Relaxed surfaces of YWTiO5N (Pna21)

Miller indices refer to the conventional cell with roughly a = 11.0 Å, b = 5.2 Å, c = 7.3 Å. A slab's termination, or an adsorbate's site, needn't be the most stable one. Unless it was free, the lattice is the bulk crystal's, which may come from another functional.

A (310) slab (16 N, 80 O, 16 Ti, 16 W and 16 Y atoms), relaxed in r2SCAN:
144
Lattice="7.3516 0 0 0 19.1478 0 0 0 27.4073" pbc="T T F"
N 4.474 2.301 7.61
O 3.199 10.396 7.576
O 0.132 5.341 8.2
O 5.602 17.037 8.187
O 3.326 5.264 8.324
O 3.47 18.764 8.252
N 0.32 18.753 8.413
Y 5.369 4.251 8.576
O 3.884 15.014 8.6
O 7.189 15.017 8.622
O 1.718 7.428 8.825
Ti 3.856 16.91 8.758
W 3.856 1.307 8.881
W 7.335 17.085 8.931
O 1.953 1.907 8.995
O 5.533 11.14 9.026
O 1.836 16.555 8.952
O 5.424 6.522 9.117
Y 5.551 13.547 9.071
Ti 3.502 6.866 9.234
W 3.655 10.454 9.221
W 0.004 6.851 9.307
Ti 0.181 1.25 9.405
Y 1.849 14.336 9.432
Y 1.749 4.129 9.512
O 7.035 3.061 9.586
O 5.541 0.812 9.657
N 4.056 8.761 9.717
O 3.393 12.532 9.736
O 6.846 8.694 9.816
Ti 7.287 10.59 9.815
O 0.291 12.554 9.808
O 1.777 10.3 9.978
O 4.001 3.207 10.129
N 4.184 17.134 10.63
O 6.919 17.293 10.696
N 0.365 6.01 10.811
O 3.122 6.022 10.859
O 0.365 0.914 11.239
O 3.388 0.878 11.291
O 5.532 13.131 11.251
O 3.207 14.613 11.44
N 0.52 14.636 11.517
O 6.974 10.69 11.582
O 3.976 10.751 11.623
Ti 3.75 12.551 11.636
O 1.74 3.208 11.663
Y 5.512 19.008 11.671
Y 5.382 8.904 11.789
Ti 3.749 2.626 11.863
W 0.061 12.967 11.855
O 1.805 12.244 12.125
W 3.738 16.218 12.104
O 5.568 2.102 12.174
O 1.899 16.917 12.161
W 0.049 2.695 12.348
O 5.415 6.667 12.291
Y 1.844 9.95 12.336
Ti 0.125 16.37 12.432
O 5.521 15.773 12.6
W 3.668 6.002 12.668
Y 1.897 0.004 12.766
Ti 0.043 6.258 12.756
O 0.262 8.211 12.786
O 3.301 8.263 12.757
N 4.102 4.327 12.963
O 6.846 4.333 13.003
O 1.796 5.866 13.25
O 4.017 18.052 13.183
O 7.081 18.119 13.206
N 4.174 12.879 13.62
O 6.903 12.998 13.614
O 3.227 1.711 13.793
N 0.499 1.83 13.788
O 5.471 8.844 14.157
O 3.405 15.738 14.201
O 0.341 15.805 14.224
N 0.426 10.382 14.445
O 3.17 10.376 14.405
O 6.976 6.446 14.65
O 3.938 6.498 14.621
Y 5.573 14.706 14.642
Ti 3.719 8.451 14.651
W 7.344 8.707 14.739
O 1.845 18.084 14.808
Ti 3.801 17.487 14.975
Y 5.52 4.759 15.071
O 1.74 8.042 15.116
W 3.724 12.015 15.059
O 1.892 12.607 15.234
O 5.575 16.94 15.247
O 5.481 2.466 15.282
W 0.063 17.639 15.303
Ti 0.073 12.083 15.545
W 3.736 1.743 15.552
Y 1.706 5.805 15.619
O 5.416 11.501 15.744
Y 1.836 14.849 15.736
Ti 0.074 2.159 15.771
O 0.301 3.959 15.784
O 3.298 4.019 15.826
N 4.196 0.073 15.89
O 6.883 0.096 15.967
O 7.064 13.831 16.116
O 1.856 1.578 16.157
O 4.041 13.796 16.169
O 6.797 8.687 16.548
N 4.041 8.699 16.597
O 3.243 16.564 16.711
N 0.509 16.723 16.777
O 0.325 11.502 17.278
O 5.453 4.409 17.429
O 3.966 2.155 17.599
Ti 3.611 4.119 17.592
O 3.17 6.016 17.592
O 7.069 2.177 17.671
N 0.38 5.949 17.69
O 1.865 13.897 17.75
O 3.359 11.649 17.821
Y 5.425 10.581 17.895
Y 5.525 0.374 17.975
Ti 3.856 13.46 18.002
W 3.68 7.859 18.101
W 7.331 4.255 18.187
Ti 7.178 7.843 18.173
Y 1.875 1.162 18.336
O 1.748 8.188 18.29
O 1.858 3.569 18.381
O 5.628 12.802 18.413
W 0.18 13.402 18.526
W 3.659 16.773 18.476
O 5.512 17.302 18.455
O 5.393 7.281 18.582
Ti 0.181 16.947 18.649
Y 1.694 10.458 18.831
O 0.208 18.843 18.807
O 3.513 18.84 18.785
N 3.996 15.104 18.995
O 7.002 9.445 19.084
O 3.808 9.369 19.207
O 7.146 15.093 19.155
O 1.926 16.82 19.22
O 6.874 4.314 19.832
N 0.798 12.409 19.797

A (010) slab (8 N, 40 O, 8 Ti, 8 W and 8 Y atoms), relaxed in r2SCAN:
72
Lattice="7.3516 0 0 0 11.0072 0 0 0 26.915" pbc="T T F"
O 4.293 4.864 7.49
O 2.664 2.302 7.675
Ti 4.847 6.415 8.539
W 3.216 3.77 8.581
Y 1.821 0.497 8.709
N 4.242 8.318 8.796
O 1.66 4.542 9.051
O 6.32 6.102 9.376
O 3.798 0.109 9.602
O 7.178 0.242 9.627
O 3.783 5.794 9.797
O 1.79 9.506 9.753
N 4.04 3.094 10.039
W 3.763 9.219 10.226
O 6.812 3.229 10.343
O 1.78 1.607 10.544
Y 1.735 5.966 10.745
Ti 0.086 9.644 10.695
O 5.479 9.439 11.033
Ti 3.708 1.365 11.121
W 7.295 1.76 11.148
Y 5.374 4.886 11.14
N 0.348 7.815 11.441
O 3.162 7.871 11.404
O 5.506 1.213 11.658
O 0.325 10.663 12.137
O 3.319 10.825 12.139
O 0.188 5.233 12.211
O 3.246 5.231 12.277
O 5.416 6.779 12.562
N 0.403 2.328 12.802
O 3.137 2.353 12.86
W 7.247 7.168 13.059
O 5.385 3.931 13.226
Ti 3.657 7.02 13.171
Y 5.445 10.477 13.191
Y 1.769 0.53 13.724
Ti 7.332 3.988 13.744
O 1.71 7.076 13.689
W 3.572 3.839 13.856
N 4.079 8.679 14.113
O 6.812 8.654 14.055
O 1.74 4.228 14.353
O 6.922 5.776 14.638
O 3.864 5.774 14.704
O 6.994 0.183 14.776
O 4 0.344 14.778
O 1.83 9.794 15.257
O 6.838 3.137 15.511
N 4.024 3.192 15.474
Y 1.698 6.121 15.775
W 3.619 9.247 15.767
Ti 0.033 9.642 15.794
O 1.803 1.568 15.882
Ti 3.762 1.364 16.22
Y 5.411 5.041 16.17
O 5.456 9.4 16.371
O 3.136 7.778 16.572
W 0.087 1.788 16.689
N 0.364 7.913 16.876
O 0.107 5.213 17.118
O 5.466 1.502 17.162
O 3.502 10.766 17.287
O 0.122 10.898 17.313
O 2.644 4.905 17.539
O 5.336 6.465 17.864
N 0.567 2.689 18.119
Y 5.496 10.51 18.206
W 6.892 7.238 18.334
Ti 1.172 4.593 18.376
O 6.339 8.705 19.24
O 0.617 6.143 19.425

A (001) slab (8 N, 40 O, 8 Ti, 8 W and 8 Y atoms), relaxed in r2SCAN with the first 28 atoms held:
72
Lattice="5.2226 0 0 0 11.0072 0 0 0 28.6624" pbc="T T F"
O 1.255 0.236 11.499
O 1.357 5.739 11.499
W 4.864 1.702 11.842
W 2.97 7.206 11.842
Ti 2.359 4.092 11.891
Ti 0.253 9.596 11.891
O 3.843 5.271 12.109
O 3.991 10.775 12.109
N 3.268 2.356 12.273
N 4.566 7.859 12.273
Y 2.368 0.472 13.642
O 0.326 1.563 13.61
Y 0.243 5.976 13.642
O 2.285 7.067 13.61
O 1.75 4.222 13.661
O 0.861 9.725 13.661
O 3.196 2.308 15.002
O 4.638 7.811 15.002
O 3.866 5.268 15.175
O 3.968 10.772 15.175
W 2.253 3.801 15.518
W 0.359 9.305 15.518
Ti 4.97 1.411 15.567
Ti 2.864 6.915 15.567
O 1.231 0.232 15.785
O 1.38 5.736 15.785
N 0.656 3.148 15.949
N 1.955 8.651 15.949
O 3.5 2.611 7.399
O 4.334 8.115 7.399
O 3.925 5.319 7.812
O 3.908 10.822 7.812
Ti 4.776 1.395 8.221
W 2.424 3.856 8.245
Ti 3.058 6.899 8.221
W 0.187 9.36 8.245
O 1.073 0.099 8.302
O 1.538 5.603 8.302
N 0.881 2.991 8.412
N 1.73 8.495 8.412
O 4.258 1.284 9.941
Y 5.095 5.031 9.871
O 3.576 6.788 9.941
Y 2.739 10.534 9.871
O 3.046 3.871 9.954
O 4.788 9.374 9.954
O 0.589 3.177 11.234
O 2.023 8.681 11.234
O 2.93 3.936 17.242
O 4.904 9.439 17.242
O 4.363 1.294 17.318
Y 4.951 5.014 17.306
O 3.471 6.797 17.318
Y 2.883 10.517 17.306
O 0.58 3.223 18.648
O 2.031 8.726 18.648
O 1.284 0.277 18.787
O 1.327 5.781 18.787
W 4.883 1.724 19.222
W 2.951 7.227 19.222
Ti 2.289 4.057 19.397
Ti 0.322 9.561 19.397
O 3.809 5.302 19.473
O 4.025 10.805 19.473
N 3.285 2.389 19.699
N 4.549 7.893 19.699
Y 2.278 0.498 20.714
Y 0.334 6.001 20.714
O 0.413 1.608 20.882
O 2.198 7.111 20.882
O 1.605 4.296 20.99
O 1.006 9.799 20.99

A (210) slab (12 N, 60 O, 12 Ti, 12 W and 12 Y atoms), relaxed in r2SCAN:
108
Lattice="7.3516 0 0 0 15.1743 0 0 0 26.4282" pbc="T T F"
O 1.918 7.57 7.633
N 0.277 5.162 7.731
O 5.53 3.485 7.801
O 3.327 5.265 7.78
Ti 0.109 6.943 8.312
O 5.426 6.852 8.259
Y 1.735 10.092 8.255
W 3.571 6.946 8.356
Ti 3.803 3.349 8.511
W 7.268 3.567 8.531
O 7.131 1.562 8.631
O 1.798 3.088 8.641
O 3.246 11.84 8.646
N 0.477 11.858 8.595
O 3.878 1.526 8.716
O 3.787 8.931 8.715
O 7.242 8.883 8.752
Y 5.53 0.139 9.496
Y 1.787 0.966 9.65
O 5.445 13.048 9.843
O 3.331 6.716 10.114
O 0.316 6.76 10.109
Ti 0.066 12.488 10.117
N 4.196 4.019 10.22
O 6.887 4.086 10.224
W 3.669 12.422 10.245
O 0.283 14.525 10.275
O 3.374 14.473 10.286
O 1.828 9.363 10.352
Ti 3.784 9.132 10.621
O 5.511 8.269 10.827
W 7.306 9.025 10.757
Y 5.584 5.958 10.938
O 1.902 12.311 11.001
N 4.235 10.841 11.074
O 6.873 10.718 11.177
O 3.189 1.682 11.508
N 0.501 1.608 11.576
O 5.518 0.21 11.694
O 1.859 4.057 11.697
W 3.66 3.392 11.852
Y 1.79 6.385 11.892
Ti 0.105 3.345 12.061
Ti 3.751 14.939 12.284
W 0.028 15.096 12.295
O 5.493 3.045 12.373
N 0.422 8.296 12.361
O 3.241 8.306 12.408
O 7.058 5.439 12.538
O 3.985 5.459 12.474
O 4.011 13.145 12.488
O 7.028 13.204 12.511
O 1.826 14.674 12.708
Y 5.52 11.544 13.123
Y 1.844 12.41 13.305
O 5.501 9.279 13.72
O 3.382 3.34 13.89
O 3.352 10.749 13.918
O 0.335 10.809 13.941
O 6.917 0.473 14.02
O 0.309 3.32 13.955
N 4.098 0.483 14.067
O 1.817 5.735 14.056
W 3.703 8.857 14.133
Ti 0.076 9.014 14.144
Ti 3.781 5.434 14.367
Y 5.466 2.394 14.536
W 7.336 5.387 14.577
O 5.535 4.722 14.731
O 1.842 8.569 14.735
O 6.865 7.097 14.921
N 4.176 7.171 14.852
O 3.197 13.236 15.251
O 5.578 11.642 15.427
N 0.559 13.112 15.354
Y 1.908 2.821 15.49
O 1.836 0.51 15.601
W 3.631 14.928 15.671
Ti 0.108 14.822 15.807
O 7.05 9.481 16.142
O 5.504 14.591 16.076
O 3.212 4.693 16.204
N 0.52 4.76 16.208
O 3.959 9.428 16.153
W 7.345 11.531 16.183
O 3.992 2.019 16.319
O 7.006 2.063 16.314
Ti 3.741 11.466 16.311
O 1.769 10.906 16.585
Y 5.462 7.813 16.778
Y 1.854 8.64 16.932
O 0.202 7.253 17.713
O 0.111 15.022 17.713
O 3.567 15.07 17.677
O 5.474 5.691 17.787
O 3.455 7.217 17.798
N 4.153 12.096 17.833
O 6.922 12.114 17.783
W 3.593 5.212 17.897
Ti 0.128 5.43 17.917
Ti 3.785 1.836 18.116
W 7.247 1.834 18.073
O 1.75 1.927 18.169
Y 5.411 13.862 18.173
O 7.003 3.514 18.648
O 1.854 5.295 18.627
N 3.953 3.617 18.697
O 5.594 1.209 18.795
